Relaxed structures from a DFT study of As on Ga's site at the Ga core of the 30° Shockley partial in GaAs (F-43m)

They can include metastable forms and reference structures, such as a clean host or a free molecule. Learned potentials proposed many of the starting structures, and made any amorphous part.

Carriers that the clean core traps (288 As and 288 Ga atoms, charge -2), relaxed in r2SCAN:
576
Lattice="21.4436 -19.6645 0.9696 20.3312 19.6645 -0.8532 0 0 16.0337" pbc="T T T"
As 12.494 9.404 -0.365
Ga 28.729 10.24 -0.281
As 17.193 6.129 -0.19
As 24.153 6.126 -0.152
Ga 19.512 6.94 -0.154
Ga 26.459 6.944 -0.203
As 19.491 9.395 -0.164
As 26.431 9.394 -0.205
Ga 14.827 10.213 -0.236
Ga 21.808 10.212 -0.155
As 14.854 12.675 -0.206
Ga 24.216 3.674 -0.1
As 21.814 12.667 -0.117
Ga 17.186 13.486 -0.129
Ga 24.128 13.491 -0.141
As 24.16 15.943 -0.064
Ga 15.155 0.391 0.035
As 17.248 15.942 -0.042
Ga 19.579 16.775 -0.011
As 12.893 -0.438 0.064
Ga 26.858 -2.857 0.233
Ga 12.953 -2.892 0.265
As 31.642 -3.584 0.393
Ga 10.732 -6.252 0.473
Ga 31.623 -6.066 0.493
As 10.717 -3.846 0.476
As 8.399 -6.995 0.607
Ga 6.133 -2.871 0.744
Ga 33.999 -2.807 0.862
As 6.215 -0.409 0.935
Ga 3.958 0.42 0.981
As 41.199 -0.425 1.113
Ga 38.92 0.412 1.168
As 4.227 2.876 1.215
As 34.16 -0.365 1.282
Ga 6.595 3.666 1.291
As 6.642 6.134 1.377
Ga 34.489 3.747 1.509
As 34.529 6.187 1.54
Ga 8.986 6.925 1.548
Ga 11.328 10.253 1.613
As 11.415 2.794 1.673
As 32.189 2.996 1.676
As 13.686 6.122 1.714
Ga 29.909 7.002 1.674
As 29.894 9.439 1.698
Ga 13.727 3.658 1.785
As 27.623 6.138 1.792
Ga 16.011 6.94 1.799
As 16 9.399 1.782
As 22.964 9.391 1.845
Ga 18.325 10.212 1.838
Ga 25.274 10.209 1.809
As 25.269 12.657 1.845
As 18.432 2.855 1.899
As 25.381 2.857 1.908
Ga 20.74 3.67 1.913
Ga 27.677 3.683 1.85
As 20.68 6.124 1.858
Ga 22.991 6.939 1.852
As 18.341 12.669 1.877
Ga 20.663 13.489 1.898
As 9.515 -0.612 1.95
As 23.219 -0.419 2.044
As 30.041 -0.407 1.953
Ga 11.702 0.359 2.047
Ga 18.576 0.404 2.045
Ga 25.518 0.404 2.006
As 20.712 15.944 1.983
Ga 23.032 16.779 1.965
As 16.288 -0.419 2.074
As 18.727 -16.789 2.213
Ga 21.042 -15.959 2.183
As 21.043 -3.686 2.184
Ga 16.4 -2.87 2.2
Ga 23.353 -2.871 2.188
As 21.108 -13.503 2.255
Ga 16.501 -12.668 2.313
Ga 23.43 -12.686 2.267
As 16.505 -10.22 2.334
As 23.452 -10.228 2.291
Ga 18.813 -9.405 2.29
Ga 25.777 -9.415 2.336
As 18.791 -6.954 2.27
As 25.768 -6.957 2.305
Ga 14.157 -6.151 2.337
Ga 21.101 -6.139 2.254
As 14.11 -3.702 2.274
As 28.051 -3.678 2.282
Ga 30.371 -2.82 2.319
Ga 28.093 -6.135 2.376
Ga 32.167 0.656 2.377
As 30.45 -10.259 2.479
Ga 11.883 -9.44 2.458
As 11.87 -7.007 2.479
As 32.792 -6.933 2.533
Ga 9.556 -2.963 2.464
Ga 7.242 -6.186 2.631
As 7.255 -3.752 2.7
Ga 35.134 -6.15 2.757
As 35.189 -3.692 2.845
Ga 37.546 -2.891 2.942
Ga 7.535 0.384 2.932
As 2.822 -0.42 2.976
Ga 0.545 0.418 3.036
As 37.782 -0.437 3.156
Ga 35.503 0.365 3.251
As 7.788 2.831 3.3
As 35.615 2.853 3.463
Ga 10.165 3.587 3.601
As 10.163 6.076 3.585
Ga 33.381 6.995 3.563
As 12.495 9.407 3.645
Ga 31.083 3.851 3.691
As 31.051 6.265 3.682
Ga 12.49 6.929 3.691
Ga 28.74 10.232 3.725
As 14.93 2.847 3.83
As 28.84 2.864 3.842
As 17.19 6.125 3.82
Ga 26.464 6.953 3.802
As 19.491 9.394 3.844
As 26.434 9.401 3.802
Ga 14.826 10.22 3.774
As 14.848 12.684 3.805
As 21.915 2.854 3.929
Ga 17.246 3.669 3.883
Ga 24.216 3.672 3.906
As 24.159 6.126 3.854
Ga 19.509 6.939 3.855
Ga 21.808 10.213 3.853
As 21.818 12.667 3.89
Ga 17.181 13.489 3.884
Ga 24.133 13.492 3.866
As 24.174 15.946 3.942
Ga 22.053 0.402 4.036
Ga 28.912 0.383 3.978
As 17.236 15.945 3.978
Ga 19.567 16.776 4.002
As 12.806 -0.441 4.11
As 19.76 -0.417 4.053
As 26.628 -0.421 4.053
Ga 15.094 0.395 4.057
As 22.184 -16.784 4.179
Ga 17.578 -15.965 4.235
Ga 24.52 -15.959 4.193
As 17.573 -3.689 4.206
As 24.531 -3.692 4.216
Ga 19.872 -2.868 4.176
Ga 26.847 -2.865 4.25
As 17.641 -13.506 4.3
As 24.588 -13.5 4.273
Ga 19.953 -12.685 4.268
Ga 26.925 -12.693 4.339
As 19.968 -10.228 4.292
Ga 15.349 -9.406 4.348
Ga 22.285 -9.412 4.291
As 15.326 -6.96 4.332
As 22.268 -6.957 4.268
Ga 17.629 -6.139 4.273
Ga 24.587 -6.145 4.294
Ga 12.943 -2.89 4.277
As 13.05 -10.236 4.439
As 26.953 -10.227 4.353
As 29.298 -6.934 4.406
As 31.657 -3.583 4.398
Ga 29.287 -9.411 4.457
Ga 10.7 -6.17 4.485
Ga 31.628 -6.067 4.498
As 10.664 -3.726 4.491
As 8.396 -6.992 4.615
Ga 6.162 -2.894 4.746
Ga 34.037 -2.845 4.856
As 6.312 -0.432 4.9
Ga 32.251 0.652 4.861
Ga 4.03 0.413 4.969
As 41.155 -0.423 5.139
Ga 38.868 0.412 5.209
As 4.241 2.873 5.218
As 34.371 -0.432 5.279
Ga 6.602 3.671 5.292
As 6.645 6.137 5.38
Ga 34.51 3.752 5.486
As 34.537 6.191 5.543
As 32.226 2.976 5.64
Ga 8.99 6.923 5.556
Ga 11.327 10.254 5.621
As 11.394 2.796 5.681
As 13.681 6.115 5.724
Ga 29.904 7.012 5.714
As 29.893 9.445 5.721
Ga 13.72 3.648 5.798
Ga 27.669 3.687 5.828
As 27.618 6.142 5.801
Ga 16.007 6.936 5.807
As 15.999 9.396 5.788
Ga 18.325 10.209 5.845
Ga 25.273 10.207 5.819
As 30.239 -0.35 5.947
As 18.435 2.856 5.907
As 25.374 2.857 5.917
Ga 20.743 3.67 5.922
As 20.681 6.124 5.866
Ga 22.993 6.938 5.858
As 22.963 9.39 5.853
As 18.344 12.665 5.882
As 25.266 12.654 5.857
Ga 20.666 13.488 5.903
Ga 18.589 0.404 6.037
Ga 25.481 0.404 6.042
As 20.718 15.943 5.985
Ga 23.038 16.781 5.967
As 16.305 -0.421 6.057
As 23.194 -0.422 6.066
Ga 11.589 0.361 6.087
As 18.716 -16.788 6.225
Ga 21.035 -15.959 6.195
As 21.039 -3.687 6.196
Ga 16.403 -2.872 6.2
Ga 23.348 -2.873 6.199
As 21.105 -13.502 6.265
Ga 16.506 -12.665 6.319
Ga 23.428 -12.682 6.277
As 16.506 -10.217 6.344
As 23.453 -10.224 6.299
Ga 18.814 -9.404 6.3
Ga 25.78 -9.41 6.345
As 18.79 -6.953 6.281
As 25.776 -6.949 6.313
Ga 14.161 -6.153 6.34
Ga 21.099 -6.139 6.265
As 14.115 -3.705 6.276
As 28.074 -3.659 6.286
Ga 30.399 -2.783 6.317
Ga 28.104 -6.121 6.382
As 30.451 -10.261 6.488
Ga 11.882 -9.44 6.452
As 11.871 -7.008 6.453
As 32.789 -6.933 6.544
Ga 7.24 -6.192 6.644
Ga 9.539 -2.97 6.559
As 7.241 -3.759 6.728
Ga 35.129 -6.148 6.776
As 35.173 -3.689 6.88
Ga 37.525 -2.879 6.961
As 9.573 -0.604 7.019
As 2.849 -0.418 6.954
Ga 0.571 0.417 7.019
Ga 7.397 0.397 6.965
As 37.7 -0.419 7.205
Ga 35.407 0.444 7.336
As 7.764 2.834 7.309
As 35.598 2.901 7.483
Ga 10.155 3.577 7.618
As 10.157 6.069 7.597
Ga 33.376 6.988 7.569
Ga 31.084 3.731 7.677
As 31.071 6.181 7.68
Ga 12.486 6.926 7.7
As 12.494 9.404 7.652
Ga 28.729 10.24 7.736
As 14.939 2.843 7.838
As 28.812 2.886 7.84
As 17.193 6.129 7.827
Ga 26.459 6.944 7.813
As 26.431 9.394 7.812
Ga 14.827 10.213 7.781
As 14.854 12.675 7.811
Ga 28.996 0.442 7.912
As 21.914 2.852 7.939
Ga 17.248 3.673 7.89
Ga 24.216 3.674 7.916
As 24.153 6.126 7.865
Ga 19.512 6.94 7.863
As 19.491 9.395 7.853
Ga 21.808 10.212 7.862
As 21.814 12.667 7.9
Ga 17.186 13.486 7.887
Ga 24.127 13.491 7.876
As 26.697 -0.409 8.03
As 17.248 15.942 7.975
As 24.159 15.943 7.953
Ga 19.579 16.775 8.006
As 12.893 -0.438 8.081
As 19.738 -0.418 8.069
Ga 15.155 0.391 8.052
Ga 22.031 0.4 8.054
As 22.191 -16.785 8.183
Ga 24.526 -15.96 8.197
As 17.564 -3.688 8.216
As 24.54 -3.684 8.222
Ga 19.865 -2.869 8.186
Ga 17.579 -15.959 8.25
As 17.64 -13.501 8.311
As 24.59 -13.502 8.277
Ga 19.953 -12.683 8.278
Ga 26.927 -12.698 8.346
As 19.971 -10.226 8.3
Ga 22.287 -9.41 8.3
As 15.318 -6.962 8.343
As 22.273 -6.954 8.276
Ga 17.621 -6.139 8.283
Ga 24.592 -6.14 8.3
Ga 12.953 -2.892 8.281
Ga 26.858 -2.857 8.25
As 13.037 -10.233 8.447
As 26.953 -10.231 8.362
Ga 15.342 -9.41 8.357
As 29.294 -6.935 8.415
As 31.642 -3.584 8.41
Ga 29.286 -9.411 8.465
Ga 10.732 -6.252 8.49
Ga 31.623 -6.066 8.509
As 10.718 -3.847 8.492
As 8.399 -6.995 8.624
Ga 6.133 -2.872 8.761
Ga 33.999 -2.807 8.879
As 6.214 -0.409 8.952
Ga 3.958 0.42 8.998
As 41.199 -0.425 9.129
Ga 38.92 0.412 9.185
As 4.227 2.876 9.232
As 34.16 -0.365 9.299
Ga 6.595 3.666 9.307
As 6.642 6.134 9.394
Ga 34.489 3.747 9.526
As 34.529 6.187 9.557
Ga 8.986 6.925 9.565
Ga 11.328 10.253 9.629
As 11.414 2.794 9.69
As 32.189 2.996 9.693
As 13.685 6.122 9.731
Ga 29.909 7.002 9.691
As 29.894 9.439 9.715
Ga 13.727 3.658 9.802
As 27.623 6.138 9.809
Ga 16.011 6.94 9.816
As 16 9.399 9.799
Ga 25.274 10.209 9.826
As 18.432 2.855 9.916
As 25.381 2.857 9.925
Ga 20.74 3.67 9.93
Ga 27.677 3.682 9.867
As 20.68 6.124 9.875
Ga 22.991 6.939 9.869
As 22.964 9.391 9.862
Ga 18.325 10.212 9.855
As 18.341 12.669 9.893
As 25.269 12.657 9.862
Ga 20.663 13.489 9.915
As 9.514 -0.612 9.967
As 30.041 -0.407 9.97
Ga 25.518 0.404 10.023
As 20.712 15.944 10
Ga 23.032 16.779 9.982
As 16.288 -0.419 10.091
As 23.219 -0.419 10.061
Ga 11.703 0.359 10.063
Ga 18.576 0.404 10.062
As 18.727 -16.789 10.23
Ga 21.042 -15.959 10.2
As 21.043 -3.686 10.201
Ga 16.4 -2.87 10.217
Ga 23.353 -2.871 10.204
As 21.108 -13.503 10.272
Ga 16.501 -12.668 10.33
Ga 23.43 -12.686 10.284
As 23.452 -10.228 10.307
Ga 18.813 -9.405 10.307
As 18.791 -6.954 10.286
As 25.768 -6.957 10.322
Ga 21.101 -6.139 10.271
As 14.11 -3.702 10.291
As 28.051 -3.678 10.298
Ga 30.371 -2.82 10.336
As 16.505 -10.22 10.351
Ga 25.777 -9.415 10.353
Ga 14.157 -6.151 10.354
Ga 28.093 -6.135 10.393
Ga 32.167 0.656 10.394
As 30.45 -10.259 10.495
Ga 11.883 -9.441 10.475
As 11.87 -7.007 10.496
As 32.792 -6.933 10.55
Ga 9.556 -2.964 10.48
Ga 7.242 -6.186 10.648
As 7.255 -3.753 10.717
Ga 35.134 -6.15 10.774
As 35.189 -3.692 10.862
Ga 7.534 0.384 10.949
Ga 37.546 -2.891 10.959
As 2.822 -0.42 10.993
Ga 0.545 0.418 11.053
As 37.782 -0.437 11.173
Ga 35.503 0.365 11.267
As 7.788 2.831 11.316
As 35.615 2.853 11.48
Ga 10.165 3.586 11.618
As 10.162 6.076 11.601
Ga 33.381 6.995 11.58
Ga 31.083 3.851 11.708
As 31.051 6.265 11.699
Ga 12.49 6.929 11.708
As 12.495 9.407 11.661
Ga 28.74 10.232 11.742
As 14.93 2.847 11.847
As 17.19 6.125 11.836
Ga 26.464 6.953 11.819
As 26.434 9.401 11.819
Ga 14.826 10.22 11.79
As 14.848 12.684 11.822
As 21.915 2.854 11.945
As 28.84 2.864 11.859
Ga 17.246 3.669 11.9
Ga 24.216 3.672 11.923
As 24.159 6.126 11.871
Ga 19.509 6.939 11.872
As 19.491 9.394 11.861
Ga 21.808 10.213 11.87
As 21.818 12.667 11.907
Ga 17.181 13.489 11.901
Ga 24.133 13.492 11.883
Ga 28.912 0.383 11.995
As 17.236 15.945 11.995
As 24.174 15.946 11.959
Ga 19.567 16.776 12.019
As 12.806 -0.442 12.127
As 19.76 -0.417 12.069
As 26.628 -0.421 12.07
Ga 15.094 0.395 12.074
Ga 22.053 0.402 12.053
As 22.184 -16.784 12.196
Ga 24.52 -15.959 12.21
As 17.573 -3.689 12.223
As 24.531 -3.692 12.233
Ga 19.872 -2.868 12.193
Ga 17.578 -15.965 12.252
As 17.641 -13.506 12.317
As 24.588 -13.5 12.29
Ga 19.953 -12.685 12.284
As 19.968 -10.228 12.308
Ga 22.285 -9.412 12.308
As 15.326 -6.96 12.349
As 22.268 -6.957 12.285
Ga 17.629 -6.139 12.29
Ga 24.587 -6.145 12.31
Ga 12.943 -2.89 12.294
Ga 26.847 -2.865 12.267
Ga 26.924 -12.693 12.356
As 26.953 -10.227 12.37
Ga 15.349 -9.406 12.365
As 29.298 -6.934 12.423
As 31.657 -3.583 12.415
As 13.05 -10.236 12.456
Ga 29.287 -9.411 12.474
Ga 10.7 -6.17 12.502
Ga 31.628 -6.067 12.515
As 10.664 -3.726 12.507
As 8.396 -6.992 12.632
Ga 6.162 -2.894 12.763
Ga 34.037 -2.845 12.872
As 6.312 -0.432 12.917
Ga 32.251 0.652 12.878
Ga 4.03 0.413 12.986
As 41.155 -0.423 13.156
Ga 38.868 0.412 13.226
As 4.241 2.873 13.235
As 34.371 -0.432 13.296
Ga 6.602 3.671 13.308
As 6.645 6.137 13.397
Ga 34.51 3.752 13.503
As 34.537 6.191 13.56
Ga 8.99 6.923 13.573
Ga 11.327 10.254 13.638
As 11.394 2.796 13.698
As 32.226 2.976 13.656
As 13.68 6.115 13.741
Ga 29.904 7.012 13.731
As 29.893 9.445 13.738
Ga 13.72 3.648 13.815
Ga 27.669 3.687 13.845
As 27.618 6.142 13.818
Ga 16.007 6.936 13.824
As 15.999 9.396 13.805
Ga 25.273 10.207 13.836
As 18.435 2.856 13.924
As 25.374 2.857 13.934
Ga 20.743 3.67 13.939
As 20.681 6.124 13.883
Ga 22.993 6.938 13.875
As 22.963 9.39 13.87
Ga 18.325 10.209 13.862
As 18.344 12.665 13.899
As 25.266 12.654 13.874
Ga 20.666 13.488 13.92
As 30.239 -0.35 13.964
As 20.718 15.943 14.002
Ga 23.038 16.781 13.984
As 16.304 -0.421 14.074
As 23.194 -0.422 14.083
Ga 11.589 0.361 14.104
Ga 18.589 0.404 14.054
Ga 25.481 0.404 14.059
As 18.716 -16.788 14.242
Ga 21.035 -15.959 14.211
As 21.039 -3.687 14.213
Ga 16.403 -2.872 14.217
Ga 23.348 -2.873 14.216
As 21.105 -13.502 14.282
Ga 16.506 -12.665 14.335
Ga 23.428 -12.682 14.294
As 23.453 -10.224 14.316
Ga 18.814 -9.404 14.317
As 18.79 -6.953 14.298
As 25.776 -6.949 14.33
Ga 21.099 -6.14 14.282
As 14.114 -3.705 14.293
As 28.074 -3.659 14.303
Ga 30.399 -2.783 14.334
As 16.506 -10.217 14.36
Ga 25.78 -9.41 14.362
Ga 14.161 -6.153 14.357
Ga 28.104 -6.121 14.399
As 30.451 -10.261 14.505
Ga 11.882 -9.44 14.468
As 11.871 -7.008 14.47
As 32.789 -6.933 14.561
Ga 9.539 -2.97 14.575
Ga 7.24 -6.192 14.661
As 7.241 -3.759 14.745
Ga 35.129 -6.148 14.793
As 35.173 -3.689 14.897
Ga 37.525 -2.879 14.978
As 9.573 -0.604 15.034
As 2.849 -0.418 14.971
Ga 0.571 0.417 15.035
Ga 7.397 0.397 14.981
As 37.7 -0.419 15.222
As 7.764 2.834 15.326
Ga 35.407 0.444 15.353
As 35.598 2.901 15.5
Ga 10.155 3.577 15.635
As 10.157 6.069 15.613
Ga 33.376 6.988 15.585
Ga 31.084 3.731 15.694
As 31.071 6.181 15.697
Ga 12.486 6.926 15.717
Ga 28.996 0.442 15.929
As 14.939 2.843 15.855
As 28.812 2.886 15.857
Ga 17.248 3.673 15.907
As 26.697 -0.409 16.047
As 21.914 2.852 15.956
As 19.737 -0.418 16.085
Ga 22.031 0.4 16.071
As 22.191 -16.785 16.2
Ga 24.526 -15.96 16.214
As 17.564 -3.688 16.233
As 24.54 -3.685 16.239
Ga 19.864 -2.869 16.203
Ga 17.579 -15.959 16.267
As 17.64 -13.501 16.328
As 24.59 -13.502 16.294
Ga 19.953 -12.683 16.294
As 19.971 -10.227 16.317
Ga 22.287 -9.41 16.317
As 22.273 -6.954 16.293
Ga 17.621 -6.139 16.3
Ga 24.592 -6.14 16.317
Ga 26.927 -12.698 16.363
As 26.953 -10.231 16.379
Ga 15.342 -9.41 16.374
As 15.318 -6.962 16.359
As 29.294 -6.935 16.432
As 13.037 -10.233 16.464
Ga 29.286 -9.411 16.481
